Relaxed structures from a DFT study of the 30° Shockley partial in GaP (F-43m)

They can include metastable forms and reference structures, such as a clean host or a free molecule. Learned potentials proposed many of the starting structures, and made any amorphous part.

A clean dipole's atoms and cell (144 Ga and 144 P atoms), relaxed in r2SCAN:
288
Lattice="20.7118 -18.9105 1.0931 19.4546 18.9105 -0.9826 0 0 7.7104" pbc="T T T"
P 15.081 5.871 -0.279
P 17.296 9.024 -0.25
P 23.974 9.047 -0.26
Ga 12.814 9.812 -0.343
Ga 26.184 9.855 -0.32
P 12.84 12.179 -0.324
P 26.178 12.205 -0.292
P 21.788 5.896 -0.205
Ga 17.316 6.663 -0.226
Ga 24.006 6.686 -0.247
Ga 19.526 9.818 -0.231
P 19.536 12.18 -0.208
Ga 15.082 12.96 -0.239
Ga 21.76 12.979 -0.218
P 21.801 15.341 -0.156
Ga 17.378 16.125 -0.134
P 17.597 -0.412 0.116
Ga 13.252 0.367 0.077
Ga 19.801 0.388 0.061
Ga 17.757 -2.768 0.242
Ga 24.458 -2.732 0.24
P 15.552 -3.572 0.328
Ga 15.604 -5.933 0.381
P 29.063 -3.442 0.398
Ga 11.164 -2.892 0.407
P 13.396 -6.736 0.509
Ga 29.053 -5.827 0.496
Ga 8.946 -5.957 0.612
P 8.949 -3.605 0.657
Ga 9.156 0.396 0.705
Ga 4.566 -2.763 0.796
Ga 31.333 -2.707 0.845
P 35.85 -3.589 0.925
P 4.679 -0.393 0.927
Ga 2.478 0.414 0.972
P 38.247 -0.416 1.079
Ga 36.045 0.386 1.128
Ga 4.873 3.582 1.123
P 31.492 -0.361 1.235
P 9.422 2.718 1.184
P 36.144 2.756 1.28
Ga 7.177 6.723 1.272
Ga 31.749 3.594 1.42
Ga 11.703 3.439 1.538
P 11.689 5.829 1.515
P 31.771 5.943 1.452
P 29.537 2.882 1.58
Ga 13.933 6.635 1.629
Ga 27.326 6.739 1.57
P 13.932 9.008 1.602
P 27.302 9.087 1.587
Ga 25.197 3.55 1.74
P 18.441 5.88 1.715
P 25.126 5.912 1.674
Ga 20.668 6.675 1.719
P 20.642 9.036 1.697
Ga 16.17 9.802 1.67
Ga 22.865 9.832 1.674
P 16.19 12.168 1.694
P 22.87 12.195 1.698
Ga 18.422 12.964 1.724
Ga 25.089 12.995 1.655
P 16.277 2.726 1.764
P 22.988 2.756 1.799
Ga 18.51 3.521 1.791
P 18.472 15.327 1.788
Ga 20.699 16.136 1.784
P 27.5 -0.386 1.871
Ga 23.155 0.4 1.927
P 20.954 -0.402 1.977
Ga 16.421 0.379 2.011
Ga 21.101 -2.757 2.142
P 14.179 -0.428 2.124
P 23.346 -16.128 2.193
Ga 18.906 -15.352 2.219
Ga 18.948 -5.914 2.246
P 18.887 -3.555 2.169
P 25.603 -3.519 2.209
Ga 14.416 -2.78 2.24
Ga 27.837 -2.701 2.245
Ga 29.555 0.628 2.229
P 18.96 -12.99 2.276
P 25.646 -12.968 2.287
Ga 21.184 -12.191 2.26
P 21.202 -9.829 2.277
Ga 16.754 -9.068 2.313
Ga 23.431 -9.034 2.289
P 16.732 -6.711 2.296
P 23.42 -6.673 2.259
Ga 25.653 -5.877 2.303
Ga 14.537 -12.218 2.354
P 14.542 -9.87 2.381
P 27.918 -9.819 2.376
Ga 12.252 -5.908 2.423
P 12.199 -3.517 2.426
Ga 10.077 -9.072 2.494
Ga 30.161 -9.042 2.505
P 10.052 -6.717 2.527
P 30.18 -6.662 2.461
Ga 7.909 -2.785 2.631
Ga 32.434 -5.917 2.683
P 5.677 -3.554 2.695
P 8.132 -0.415 2.711
P 32.479 -3.555 2.758
Ga 5.882 0.408 2.817
Ga 34.744 -2.788 2.859
P 1.358 -0.402 2.873
P 34.958 -0.428 3.046
Ga 39.322 0.397 3.031
P 6.011 2.773 3.038
Ga 32.762 0.353 3.133
Ga 8.269 3.541 3.107
Ga 35.041 3.544 3.228
P 8.306 5.908 3.201
P 32.835 2.745 3.306
Ga 10.557 6.661 3.401
Ga 30.661 6.727 3.395
P 10.572 9.041 3.368
Ga 28.469 3.7 3.515
P 28.424 6.024 3.5
Ga 12.814 9.818 3.512
Ga 26.187 9.839 3.534
P 12.835 12.187 3.534
P 12.868 2.66 3.567
P 15.069 5.852 3.581
P 21.792 5.895 3.648
Ga 17.307 6.653 3.63
Ga 24.009 6.688 3.605
P 17.293 9.016 3.604
P 23.974 9.046 3.594
Ga 19.523 9.815 3.624
P 19.536 12.178 3.645
P 26.174 12.191 3.568
Ga 15.078 12.964 3.621
Ga 21.761 12.978 3.634
P 19.648 2.742 3.733
P 26.31 2.765 3.664
Ga 15.12 3.487 3.66
Ga 21.863 3.536 3.716
P 21.806 15.341 3.691
Ga 17.371 16.126 3.728
Ga 26.413 0.383 3.814
P 17.621 -0.416 3.91
P 24.218 -0.393 3.898
Ga 19.821 0.388 3.877
P 20.006 -16.143 4.137
Ga 22.234 -15.334 4.125
P 15.555 -3.576 4.149
P 22.225 -3.541 4.093
Ga 17.759 -2.771 4.08
Ga 24.45 -2.74 4.105
Ga 13.121 0.355 4.127
P 22.297 -12.972 4.185
Ga 17.85 -12.209 4.216
Ga 24.53 -12.172 4.21
P 17.861 -9.847 4.237
P 24.561 -9.808 4.225
Ga 20.083 -9.052 4.207
P 20.063 -6.691 4.182
Ga 15.61 -5.934 4.22
Ga 22.288 -5.898 4.176
P 29.076 -3.439 4.248
P 15.634 -13.004 4.269
Ga 13.42 -9.087 4.305
Ga 26.8 -9.012 4.288
P 13.401 -6.737 4.3
P 26.811 -6.64 4.253
Ga 29.057 -5.826 4.349
P 11.194 -9.836 4.405
Ga 8.94 -5.97 4.482
Ga 11.133 -2.892 4.474
P 8.926 -3.622 4.551
Ga 4.571 -2.756 4.637
Ga 31.365 -2.737 4.688
P 4.705 -0.385 4.719
Ga 29.621 0.628 4.71
P 35.841 -3.585 4.791
Ga 2.496 0.414 4.783
Ga 9.031 0.411 4.759
P 38.223 -0.414 4.955
Ga 36.011 0.382 5.014
Ga 4.881 3.578 4.967
P 31.669 -0.414 5.079
P 9.387 2.743 5.061
P 36.138 2.752 5.14
Ga 7.181 6.714 5.12
P 11.104 -0.597 5.151
Ga 31.77 3.605 5.252
P 31.777 5.954 5.3
P 29.572 2.877 5.396
Ga 11.682 3.459 5.406
P 11.681 5.841 5.372
P 25.119 5.911 5.531
Ga 13.929 6.639 5.483
Ga 27.319 6.739 5.453
P 13.933 9.01 5.454
P 27.296 9.083 5.456
Ga 16.172 9.801 5.524
Ga 22.863 9.828 5.529
P 16.195 12.167 5.546
Ga 25.074 12.983 5.507
P 16.3 2.726 5.617
Ga 18.521 3.531 5.643
Ga 25.185 3.55 5.577
P 18.447 5.886 5.569
Ga 20.672 6.677 5.571
P 20.641 9.036 5.551
P 22.86 12.188 5.554
Ga 18.428 12.965 5.578
P 18.484 15.329 5.64
Ga 20.715 16.14 5.636
P 27.679 -0.333 5.717
P 22.976 2.754 5.655
P 20.902 -0.402 5.845
Ga 16.576 0.384 5.842
Ga 23.105 0.397 5.806
P 14.421 -0.452 5.936
P 23.352 -16.129 6.039
P 18.869 -3.55 6.027
Ga 21.086 -2.755 5.998
Ga 18.902 -15.354 6.078
P 18.96 -12.992 6.134
P 25.649 -12.971 6.134
Ga 21.184 -12.191 6.117
P 21.206 -9.829 6.133
Ga 23.436 -9.029 6.146
P 23.43 -6.667 6.114
Ga 18.937 -5.909 6.103
P 25.628 -3.5 6.062
Ga 14.469 -2.817 6.091
Ga 27.868 -2.667 6.094
Ga 14.536 -12.192 6.207
P 14.527 -9.836 6.237
P 27.919 -9.825 6.229
Ga 16.747 -9.058 6.169
P 16.719 -6.7 6.154
Ga 25.665 -5.863 6.157
P 30.177 -6.664 6.318
Ga 12.307 -6.065 6.27
P 12.322 -3.748 6.268
Ga 10.07 -9.088 6.354
Ga 30.16 -9.045 6.359
P 10.062 -6.743 6.383
Ga 32.429 -5.916 6.547
Ga 7.837 -2.785 6.492
P 5.633 -3.571 6.551
P 32.465 -3.552 6.635
P 7.854 -0.406 6.609
Ga 34.726 -2.777 6.723
P 1.407 -0.398 6.719
Ga 5.704 0.435 6.703
P 34.885 -0.411 6.934
Ga 39.36 0.394 6.876
P 5.982 2.786 6.902
Ga 32.672 0.414 7.048
Ga 8.252 3.552 6.975
Ga 35.039 3.549 7.083
P 8.297 5.914 7.067
P 32.82 2.781 7.169
P 10.57 9.04 7.225
P 28.441 5.952 7.349
Ga 10.552 6.66 7.263
Ga 30.661 6.711 7.251
P 11.16 -0.606 7.415
P 12.912 2.687 7.398
Ga 28.476 3.594 7.354
P 26.291 2.779 7.509
Ga 15.141 3.512 7.506
Ga 26.489 0.428 7.605
P 19.645 2.742 7.594
Ga 21.863 3.538 7.575
P 24.276 -0.382 7.719
P 22.232 -3.535 7.94
P 20.015 -16.144 7.99
Ga 22.241 -15.337 7.978
P 22.301 -12.975 8.039
P 20.066 -6.689 8.031
Ga 22.292 -5.893 8.027
P 15.632 -13 8.118
Ga 17.85 -12.207 8.069
Ga 24.534 -12.179 8.063
P 17.862 -9.845 8.087
P 24.562 -9.813 8.08
Ga 20.084 -9.05 8.059
Ga 26.8 -9.015 8.141
P 26.808 -6.643 8.109
Ga 13.417 -9.088 8.195
P 11.192 -9.848 8.264

A clean dipole's atoms and cell (142 Ga and 142 P atoms), relaxed in r2SCAN:
284
Lattice="20.3208 -18.752 1.056 19.5819 18.752 -1.1223 0 0 7.7104" pbc="T T T"
Ga 26.216 9.593 -0.498
P 26.207 11.969 -0.458
P 15.024 5.848 -0.357
Ga 23.999 6.551 -0.372
P 23.971 8.9 -0.401
P 17.276 8.979 -0.357
Ga 19.521 9.727 -0.351
Ga 12.813 9.866 -0.439
P 12.829 12.268 -0.44
Ga 21.787 12.831 -0.366
Ga 15.095 12.95 -0.359
P 21.759 5.814 -0.307
Ga 17.273 6.618 -0.315
P 19.547 12.082 -0.342
P 21.854 15.183 -0.313
Ga 17.425 16.033 -0.275
P 19.567 2.725 -0.187
Ga 21.818 3.465 -0.207
P 17.387 -0.387 -0.005
P 24.076 -0.42 0.037
Ga 12.717 0.265 0.04
Ga 19.625 0.38 -0.015
Ga 26.35 0.233 0.06
P 15.303 -3.497 0.247
P 21.966 -3.517 0.174
Ga 17.515 -2.733 0.169
Ga 24.191 -2.748 0.198
Ga 15.356 -5.841 0.318
P 28.671 -3.371 0.335
Ga 28.728 -5.739 0.421
P 13.124 -6.546 0.456
Ga 10.955 -2.483 0.512
Ga 8.811 -5.921 0.586
P 8.847 -3.571 0.648
Ga 30.808 -2.418 0.672
P 35.47 -3.447 0.756
Ga 4.511 -2.813 0.768
Ga 9.455 0.079 0.771
P 4.772 -0.456 0.868
P 37.941 -0.363 0.895
Ga 2.56 0.367 0.928
Ga 35.735 0.473 0.951
P 31.017 0.206 1.062
P 36.028 2.813 1.075
Ga 4.991 3.49 1.093
P 29.801 2.194 1.228
P 9.498 2.505 1.174
Ga 31.7 3.617 1.159
P 31.665 5.932 1.245
Ga 7.29 6.575 1.241
P 11.697 5.827 1.45
Ga 27.367 6.366 1.379
P 27.316 8.77 1.41
Ga 11.654 3.457 1.476
Ga 13.913 6.662 1.545
P 13.925 9.043 1.504
Ga 22.867 9.686 1.534
Ga 25.112 12.766 1.487
P 25.103 5.763 1.55
P 18.4 5.85 1.625
Ga 20.645 6.594 1.615
P 20.63 8.944 1.576
Ga 16.172 9.782 1.562
P 22.879 12.036 1.55
P 16.2 12.142 1.57
Ga 18.45 12.879 1.59
P 18.521 15.232 1.643
Ga 20.775 15.986 1.629
P 16.195 2.741 1.693
P 22.933 2.686 1.732
Ga 25.184 3.417 1.656
Ga 18.445 3.503 1.72
P 14.028 -0.423 1.921
P 20.729 -0.395 1.938
Ga 22.975 0.338 1.939
Ga 16.273 0.404 1.893
P 27.577 -0.28 2.02
P 23.067 -16.028 2.129
P 18.631 -3.498 2.105
Ga 20.854 -2.738 2.083
Ga 18.667 -15.194 2.16
P 25.363 -12.907 2.219
P 18.706 -12.847 2.219
Ga 20.933 -12.089 2.2
P 20.942 -9.742 2.217
Ga 23.17 -8.973 2.225
P 16.471 -6.604 2.241
P 23.154 -6.629 2.194
Ga 18.692 -5.844 2.186
Ga 25.381 -5.839 2.236
P 25.33 -3.504 2.154
Ga 14.191 -2.755 2.183
Ga 27.513 -2.564 2.21
Ga 14.29 -12.03 2.298
P 27.629 -9.794 2.303
P 14.273 -9.683 2.338
Ga 16.5 -8.945 2.259
Ga 9.879 -9.036 2.45
Ga 29.83 -8.929 2.414
P 29.841 -6.546 2.375
Ga 12.014 -5.744 2.404
P 9.877 -6.69 2.498
Ga 32.026 -5.645 2.532
P 11.955 -3.34 2.455
P 32.035 -3.195 2.598
Ga 7.772 -2.816 2.602
P 5.574 -3.629 2.671
Ga 34.364 -2.626 2.688
P 8.155 -0.496 2.696
P 1.408 -0.41 2.847
Ga 5.932 0.334 2.799
Ga 39.099 0.406 2.831
P 34.554 -0.281 2.873
Ga 32.39 0.656 2.989
P 6.092 2.683 3.019
Ga 35.001 3.647 3.014
P 32.806 2.938 3.077
Ga 8.378 3.333 3.114
Ga 28.562 2.999 3.226
P 8.392 5.738 3.181
Ga 30.547 6.623 3.189
P 28.485 5.501 3.276
Ga 10.581 6.624 3.35
P 10.611 9.006 3.308
Ga 26.213 9.59 3.357
Ga 12.813 9.864 3.417
P 26.202 11.964 3.398
P 12.829 12.267 3.415
P 12.803 2.69 3.489
P 21.757 5.812 3.548
P 15.033 5.87 3.498
Ga 23.996 6.548 3.484
Ga 17.282 6.628 3.54
P 23.969 8.898 3.454
P 17.28 8.985 3.498
Ga 19.524 9.731 3.504
P 19.549 12.085 3.513
Ga 21.79 12.833 3.489
Ga 15.095 12.949 3.496
P 21.858 15.185 3.542
P 26.27 2.595 3.58
Ga 15.062 3.507 3.591
Ga 21.815 3.464 3.648
Ga 17.424 16.033 3.58
P 19.563 2.724 3.668
Ga 19.61 0.379 3.844
P 17.365 -0.384 3.856
P 24.079 -0.421 3.891
Ga 26.351 0.233 3.914
Ga 13.089 0.404 3.863
P 21.965 -3.517 4.029
Ga 17.522 -2.728 4.024
P 19.74 -15.994 4.077
Ga 21.974 -15.231 4.064
P 22.031 -12.879 4.123
Ga 24.263 -12.108 4.145
Ga 19.837 -8.957 4.145
P 19.806 -6.616 4.117
Ga 22.032 -5.855 4.111
P 15.317 -3.502 4.102
Ga 24.191 -2.748 4.054
P 15.404 -12.776 4.211
Ga 17.624 -12.045 4.156
P 24.285 -9.753 4.159
P 17.613 -9.708 4.179
Ga 26.52 -8.977 4.216
P 26.518 -6.612 4.183
Ga 15.359 -5.846 4.174
P 28.671 -3.37 4.19
Ga 13.155 -8.922 4.28
P 13.129 -6.554 4.304
Ga 28.728 -5.738 4.276
P 10.972 -9.785 4.361
Ga 8.802 -5.923 4.443
Ga 10.879 -2.359 4.404
P 8.837 -3.584 4.508
Ga 30.809 -2.417 4.527
P 35.47 -3.447 4.612
Ga 4.518 -2.812 4.621
Ga 9.485 -0.023 4.646
P 4.783 -0.457 4.721
P 37.94 -0.364 4.751
Ga 2.566 0.365 4.781
Ga 35.734 0.473 4.807
P 31.018 0.206 4.918
P 36.028 2.813 4.93
Ga 4.988 3.49 4.947
P 9.513 2.454 5.028
Ga 31.7 3.618 5.014
P 29.801 2.194 5.083
P 31.664 5.933 5.1
Ga 7.288 6.582 5.095
Ga 27.367 6.365 5.234
P 11.696 5.816 5.307
P 27.315 8.769 5.265
Ga 25.11 12.764 5.343
Ga 11.647 3.44 5.365
P 25.103 5.762 5.405
Ga 13.91 6.658 5.405
P 20.629 8.943 5.432
P 13.924 9.041 5.361
Ga 22.867 9.685 5.39
Ga 16.171 9.781 5.418
P 22.877 12.034 5.406
P 16.199 12.142 5.426
Ga 18.449 12.879 5.446
Ga 25.184 3.417 5.511
P 18.399 5.849 5.481
Ga 20.645 6.593 5.471
P 18.522 15.232 5.498
Ga 20.776 15.986 5.484
P 16.192 2.739 5.552
P 22.933 2.686 5.587
Ga 18.444 3.501 5.578
P 20.732 -0.395 5.788
Ga 22.976 0.338 5.792
Ga 16.255 0.401 5.773
Ga 20.854 -2.738 5.94
P 13.992 -0.414 5.858
P 27.576 -0.279 5.876
P 23.065 -16.029 5.984
Ga 18.667 -15.194 6.015
P 23.154 -6.629 6.049
Ga 18.692 -5.844 6.041
P 18.631 -3.498 5.962
P 25.331 -3.505 6.009
Ga 14.192 -2.757 6.019
P 25.362 -12.907 6.073
P 18.707 -12.847 6.074
Ga 20.933 -12.089 6.055
P 20.942 -9.742 6.072
Ga 23.17 -8.973 6.081
Ga 16.5 -8.945 6.115
P 16.471 -6.605 6.098
Ga 25.382 -5.84 6.091
Ga 27.513 -2.565 6.065
Ga 14.289 -12.028 6.154
P 27.628 -9.789 6.158
P 14.271 -9.679 6.195
P 29.841 -6.545 6.229
Ga 9.878 -9.04 6.305
Ga 29.83 -8.927 6.268
Ga 12.018 -5.765 6.251
P 11.962 -3.371 6.253
P 9.877 -6.695 6.351
Ga 32.026 -5.645 6.387
P 5.567 -3.632 6.532
P 32.035 -3.194 6.453
Ga 7.763 -2.821 6.456
Ga 34.364 -2.626 6.543
P 8.139 -0.5 6.56
P 1.41 -0.41 6.701
P 34.554 -0.281 6.728
Ga 5.924 0.335 6.664
Ga 39.1 0.406 6.685
Ga 32.389 0.656 6.845
P 6.091 2.685 6.872
P 32.806 2.938 6.932
Ga 8.378 3.337 6.942
Ga 35.001 3.647 6.869
P 8.392 5.742 7.029
Ga 30.547 6.623 7.044
Ga 28.561 2.999 7.082
P 28.485 5.501 7.131
Ga 10.582 6.628 7.199
P 10.611 9.009 7.162
P 12.786 2.624 7.345
P 26.269 2.595 7.435
Ga 15.035 3.474 7.448
P 19.74 -15.994 7.933
Ga 21.974 -15.231 7.919
P 22.031 -12.879 7.978
Ga 24.263 -12.108 8
Ga 17.624 -12.045 8.012
P 24.285 -9.754 8.015
P 17.614 -9.709 8.034
Ga 19.837 -8.957 8
P 19.806 -6.615 7.973
P 26.518 -6.612 8.039
Ga 22.032 -5.855 7.966
P 15.404 -12.777 8.065
Ga 26.52 -8.978 8.072
Ga 13.153 -8.916 8.139
P 10.972 -9.784 8.217

The stacking fault alone (6 Ga and 6 P atoms), relaxed in r2SCAN:
12
Lattice="3.3387 0 1.9276 -1.1129 18.9202 -1.9276 0 0 3.8552" pbc="T T T"
Ga 1.669 6.705 0.964
P 1.669 9.066 0.964
Ga -0.557 13 0.964
P -0.557 15.36 0.964
Ga 1.669 16.153 0.964
P 1.669 18.524 0.964
Ga 0.556 0.399 2.891
P 0.556 2.77 2.891
Ga 2.782 3.559 2.891
P 2.782 5.919 2.891
Ga 0.556 9.853 2.891
P 0.556 12.214 2.891

A clean dipole's atoms and cell (144 Ga and 144 P atoms), relaxed in r2SCAN:
288
Lattice="20.6181 -18.9079 0.9316 19.5525 18.9079 -0.8174 0 0 7.7104" pbc="T T T"
P 12.014 9.046 -0.342
Ga 27.619 9.828 -0.274
P 16.532 5.896 -0.173
Ga 25.439 6.671 -0.195
P 18.739 9.033 -0.154
P 25.41 9.028 -0.199
Ga 14.259 9.824 -0.222
P 14.285 12.19 -0.196
P 21.068 2.741 -0.065
Ga 16.597 3.54 -0.109
Ga 23.285 3.528 -0.091
P 23.221 5.887 -0.143
Ga 18.764 6.674 -0.142
Ga 20.966 9.814 -0.149
P 20.968 12.175 -0.115
Ga 16.528 12.97 -0.124
Ga 23.188 12.958 -0.142
P 23.211 15.318 -0.07
Ga 21.178 0.383 0.046
P 16.592 15.331 -0.04
Ga 18.833 16.133 -0.015
P 12.47 -0.442 0.142
Ga 14.626 0.397 0.053
Ga 25.826 -2.747 0.23
Ga 12.492 -2.808 0.279
P 28.167 -6.67 0.389
P 30.425 -3.449 0.389
Ga 10.314 -6.06 0.452
Ga 30.407 -5.835 0.481
P 10.345 -3.745 0.458
P 8.068 -6.738 0.572
Ga 5.862 -2.79 0.689
Ga 32.693 -2.702 0.827
P 5.906 -0.412 0.825
Ga 3.758 0.424 0.93
P 39.643 -0.407 1.061
Ga 37.439 0.396 1.119
P 32.869 -0.356 1.229
P 4.058 2.773 1.157
Ga 6.327 3.543 1.221
P 6.383 5.905 1.32
Ga 33.164 3.603 1.442
P 33.199 5.952 1.478
Ga 8.638 6.663 1.501
P 9.213 -0.602 1.617
P 10.984 2.697 1.626
P 30.952 2.886 1.61
Ga 28.758 6.728 1.611
P 28.742 9.075 1.633
Ga 10.893 9.86 1.56
Ga 13.212 3.531 1.734
P 13.16 5.893 1.66
P 26.558 5.901 1.724
Ga 15.4 6.678 1.74
P 15.385 9.04 1.719
Ga 24.299 9.81 1.738
P 17.722 2.747 1.842
P 24.404 2.746 1.84
Ga 26.614 3.538 1.777
P 19.883 5.888 1.794
Ga 22.107 6.67 1.785
P 22.078 9.029 1.775
Ga 17.621 9.82 1.771
P 17.636 12.182 1.806
P 24.294 12.168 1.767
Ga 19.867 12.969 1.823
P 28.887 -0.391 1.883
Ga 24.534 0.387 1.937
Ga 19.947 3.53 1.851
P 19.918 15.33 1.905
Ga 22.144 16.13 1.886
P 15.648 -0.4 2.034
P 22.321 -0.404 1.974
Ga 11.304 0.374 1.996
Ga 17.859 0.392 1.992
P 18.01 -16.143 2.121
Ga 20.232 -15.344 2.089
P 20.231 -3.544 2.108
Ga 15.776 -2.758 2.134
Ga 22.456 -2.761 2.11
P 20.295 -12.983 2.165
Ga 15.861 -12.182 2.222
Ga 22.525 -12.197 2.175
P 15.866 -9.826 2.245
P 22.548 -9.835 2.203
Ga 24.784 -9.052 2.246
Ga 18.086 -9.044 2.203
P 18.065 -6.686 2.188
P 24.777 -6.69 2.22
Ga 20.289 -5.903 2.172
P 13.571 -3.561 2.223
P 26.972 -3.536 2.199
Ga 29.204 -2.709 2.24
Ga 30.94 0.627 2.242
Ga 13.61 -5.921 2.264
Ga 27.013 -5.897 2.29
Ga 9.189 -2.89 2.309
P 29.278 -9.864 2.392
Ga 11.417 -9.076 2.372
P 11.402 -6.725 2.4
P 31.532 -6.667 2.443
Ga 6.955 -5.961 2.512
P 6.973 -3.609 2.563
Ga 7.213 0.391 2.632
Ga 33.785 -5.911 2.653
P 33.838 -3.549 2.736
Ga 36.103 -2.777 2.827
P 2.732 -0.408 2.863
Ga 0.534 0.403 2.919
P 36.338 -0.418 3.029
Ga 34.145 0.362 3.126
P 7.498 2.71 3.136
P 34.248 2.754 3.327
Ga 32.095 6.721 3.426
Ga 9.778 3.446 3.479
Ga 29.885 3.695 3.549
P 9.773 5.836 3.461
P 29.857 6.019 3.54
P 12.014 9.044 3.514
Ga 12.012 6.665 3.563
Ga 14.257 9.828 3.635
Ga 27.631 9.833 3.578
P 14.348 2.742 3.704
P 27.726 2.756 3.698
Ga 16.587 3.529 3.75
P 16.526 5.889 3.683
P 23.228 5.89 3.71
Ga 18.76 6.671 3.714
Ga 25.446 6.68 3.657
P 18.74 9.032 3.7
P 25.415 9.039 3.655
Ga 20.969 9.817 3.706
P 14.277 12.195 3.662
P 20.979 12.18 3.739
Ga 16.52 12.971 3.736
Ga 23.204 12.968 3.712
Ga 27.8 0.373 3.827
P 21.073 2.744 3.787
Ga 23.288 3.53 3.762
P 16.575 15.332 3.825
P 23.256 15.334 3.783
Ga 18.813 16.13 3.845
P 19.002 -0.402 3.911
P 25.604 -0.405 3.904
Ga 14.473 0.392 3.932
Ga 21.208 0.387 3.892
P 21.331 -16.138 4.011
Ga 23.569 -15.34 4.023
Ga 19.113 -2.759 4.027
P 12.229 -0.418 4.04
Ga 16.902 -15.348 4.065
P 16.96 -12.983 4.133
P 23.639 -12.98 4.106
Ga 19.182 -12.195 4.1
P 19.197 -9.833 4.128
Ga 21.425 -9.049 4.127
P 21.409 -6.688 4.109
Ga 16.951 -5.906 4.117
Ga 23.641 -5.908 4.133
P 16.899 -3.548 4.057
P 23.586 -3.549 4.061
Ga 12.438 -2.772 4.138
Ga 25.816 -2.756 4.093
Ga 25.882 -12.199 4.17
P 25.914 -9.832 4.187
Ga 14.757 -9.051 4.185
P 14.736 -6.696 4.176
P 28.17 -6.667 4.243
P 30.44 -3.445 4.239
P 12.544 -9.844 4.267
Ga 28.158 -9.045 4.293
Ga 10.259 -5.902 4.316
Ga 30.412 -5.833 4.334
P 10.22 -3.51 4.328
P 8.059 -6.72 4.427
Ga 5.934 -2.79 4.538
P 6.186 -0.422 4.634
Ga 32.731 -2.733 4.669
Ga 31.008 0.624 4.723
Ga 3.939 0.397 4.752
P 39.579 -0.408 4.933
Ga 37.379 0.398 5.003
P 4.088 2.76 5.002
P 33.059 -0.413 5.074
Ga 6.345 3.532 5.061
P 6.393 5.899 5.164
Ga 33.185 3.608 5.278
P 33.207 5.956 5.334
Ga 8.642 6.663 5.349
P 30.988 2.87 5.426
Ga 10.893 9.863 5.415
P 10.941 2.673 5.506
P 13.149 5.876 5.519
Ga 28.753 6.736 5.491
P 28.74 9.08 5.496
Ga 13.192 3.507 5.599
Ga 26.605 3.542 5.613
P 19.885 5.888 5.647
P 26.554 5.904 5.58
Ga 15.392 6.668 5.595
Ga 22.109 6.668 5.637
P 15.381 9.033 5.572
P 22.077 9.027 5.63
Ga 17.62 9.816 5.625
Ga 24.298 9.806 5.593
P 24.288 12.162 5.628
P 29.064 -0.341 5.729
P 17.727 2.747 5.693
P 24.397 2.746 5.697
Ga 19.951 3.529 5.704
P 17.638 12.178 5.657
Ga 19.869 12.968 5.674
P 19.924 15.33 5.749
Ga 22.15 16.135 5.726
P 15.669 -0.405 5.831
P 22.299 -0.406 5.845
Ga 17.874 0.391 5.813
Ga 24.502 0.387 5.818
Ga 20.221 -15.342 5.948
P 17.996 -16.141 5.98
P 20.29 -12.98 6.021
Ga 22.52 -12.19 6.032
P 18.063 -6.685 6.048
Ga 20.287 -5.904 6.031
P 13.574 -3.567 6.045
P 20.228 -3.545 5.969
Ga 15.778 -2.763 5.973
Ga 22.451 -2.762 5.969
Ga 11.174 0.365 6.045
Ga 15.867 -12.179 6.076
P 15.867 -9.823 6.105
P 22.548 -9.828 6.058
Ga 18.087 -9.043 6.062
Ga 24.786 -9.046 6.103
P 24.784 -6.681 6.075
Ga 13.615 -5.925 6.104
Ga 27.023 -5.885 6.144
P 26.994 -3.519 6.051
Ga 29.233 -2.678 6.088
P 29.28 -9.864 6.245
Ga 11.417 -9.079 6.194
P 11.405 -6.73 6.191
P 31.529 -6.665 6.3
Ga 6.949 -5.972 6.379
Ga 9.156 -2.888 6.377
Ga 33.78 -5.908 6.518
P 6.948 -3.625 6.457
P 33.826 -3.545 6.615
Ga 36.087 -2.766 6.694
P 2.764 -0.401 6.652
Ga 0.56 0.404 6.726
Ga 7.082 0.41 6.686
P 36.269 -0.402 6.926
Ga 34.058 0.42 7.049
P 7.46 2.739 7.013
P 9.155 -0.596 7.064
P 34.235 2.785 7.193
Ga 9.755 3.466 7.348
P 9.764 5.848 7.318
Ga 32.088 6.726 7.28
Ga 29.892 3.591 7.383
P 29.872 5.95 7.386
Ga 12.008 6.668 7.418
P 27.708 2.773 7.543
Ga 27.878 0.42 7.62
P 14.371 2.742 7.557
P 25.664 -0.394 7.731
P 18.963 -0.4 7.774
P 21.339 -16.138 7.857
Ga 16.901 -15.344 7.928
Ga 23.578 -15.343 7.866
P 16.882 -3.543 7.915
P 23.595 -3.543 7.913
Ga 19.1 -2.757 7.883
P 16.96 -12.981 7.991
P 23.642 -12.982 7.953
Ga 19.182 -12.194 7.958
Ga 25.887 -12.208 8.018
P 19.2 -9.832 7.984
P 25.915 -9.839 8.04
Ga 14.746 -9.049 8.041
Ga 21.428 -9.047 7.983
P 14.721 -6.69 8.034
P 21.414 -6.686 7.964
Ga 16.94 -5.903 7.974
Ga 23.646 -5.903 7.987
P 12.525 -9.825 8.123
Ga 28.158 -9.049 8.147
